Relaxed structures: Cu6Sn5 with Au on 6 of 12 Cu sites and Zn on 2 of 10 Sn sites

The cell and atoms relaxed within their starting symmetry. The learned potential PET-MAD chose the sites of any additives.

The crystal (Au6Cu6Sn8Zn2), relaxed in r2SCAN:
22
Lattice="6.8049 0.0716 0.105 2.7387 6.284 0.0617 1.4566 0.902 9.8743" pbc="T T T"
Au 2.864 6.273 0.083
Zn 5.226 5 0.521
Cu 2.091 1.322 1.06
Sn 8.409 4.097 1.588
Au 4.148 2.848 1.804
Cu 3.852 5.515 2.521
Sn 6.495 1.576 2.594
Cu 6.067 4.253 2.988
Sn 3.192 0.674 3.404
Au 8.24 5.452 4.073
Sn 3.905 4.048 4.721
Cu 7.522 0.537 5.029
Sn 7.081 3.225 5.32
Au 2.753 1.824 5.925
Sn 7.799 6.601 6.57
Cu 4.897 3.009 7.044
Sn 4.571 5.722 7.401
Cu 7.177 1.762 7.534
Au 6.82 4.311 8.229
Sn 2.644 3.083 8.519
Au 8.877 5.986 9.061
Zn 5.644 2.265 9.523
